Relaxed structures from a DFT study of a free-standing 1.15 nm diameter [110] nanowire of Cu (Fm-3m); 23 atoms per repeat

They can include metastable forms, forms that only their symmetry keeps from distorting, and reference structures, such as a clean host or a free molecule. Many lattices were held, and may come from another functional.

A wire (23 Cu atoms), relaxed in PBEsol:
23
Lattice="2.5284 0 0 0 22 0 0 -11 19.0526" pbc="T F F"
Cu 0 4.063 5.403
Cu 1.264 6.195 5.425
Cu 1.264 1.938 5.495
Cu 0 8.319 5.535
Cu 1.264 0.513 7.51
Cu 0 2.606 7.48
Cu 1.264 4.765 7.47
Cu 0 6.933 7.498
Cu 1.264 9.132 7.502
Cu 0 1.136 9.545
Cu 1.264 3.318 9.519
Cu 0 5.5 9.526
Cu 1.264 7.682 9.534
Cu 0 9.864 9.508
Cu 1.264 10.487 11.543
Cu 1.264 1.868 11.55
Cu 0 4.067 11.554
Cu 1.264 6.235 11.583
Cu 0 8.394 11.573
Cu 0 2.681 13.518
Cu 1.264 4.805 13.627
Cu 0 6.937 13.65
Cu 1.264 9.062 13.558

A wire (23 Cu atoms), relaxed in r2SCAN:
23
Lattice="2.5284 0 0 0 22 0 0 -11 19.0526" pbc="T F F"
Cu 0 4.075 5.396
Cu 1.264 6.216 5.41
Cu 1.264 1.953 5.485
Cu 0 8.348 5.506
Cu 1.264 0.508 7.523
Cu 0 2.601 7.477
Cu 1.264 4.772 7.465
Cu 0 6.953 7.478
Cu 1.264 9.152 7.48
Cu 1.264 3.31 9.528
Cu 0 5.5 9.526
Cu 1.264 7.69 9.525
Cu 0 9.875 9.497
Cu 0 1.125 9.556
Cu 1.264 10.492 11.53
Cu 1.265 1.848 11.573
Cu 0 4.047 11.574
Cu 1.264 6.228 11.587
Cu 0 8.399 11.575
Cu 0 2.652 13.547
Cu 1.264 4.784 13.642
Cu 1.264 9.047 13.568
Cu 0 6.925 13.657
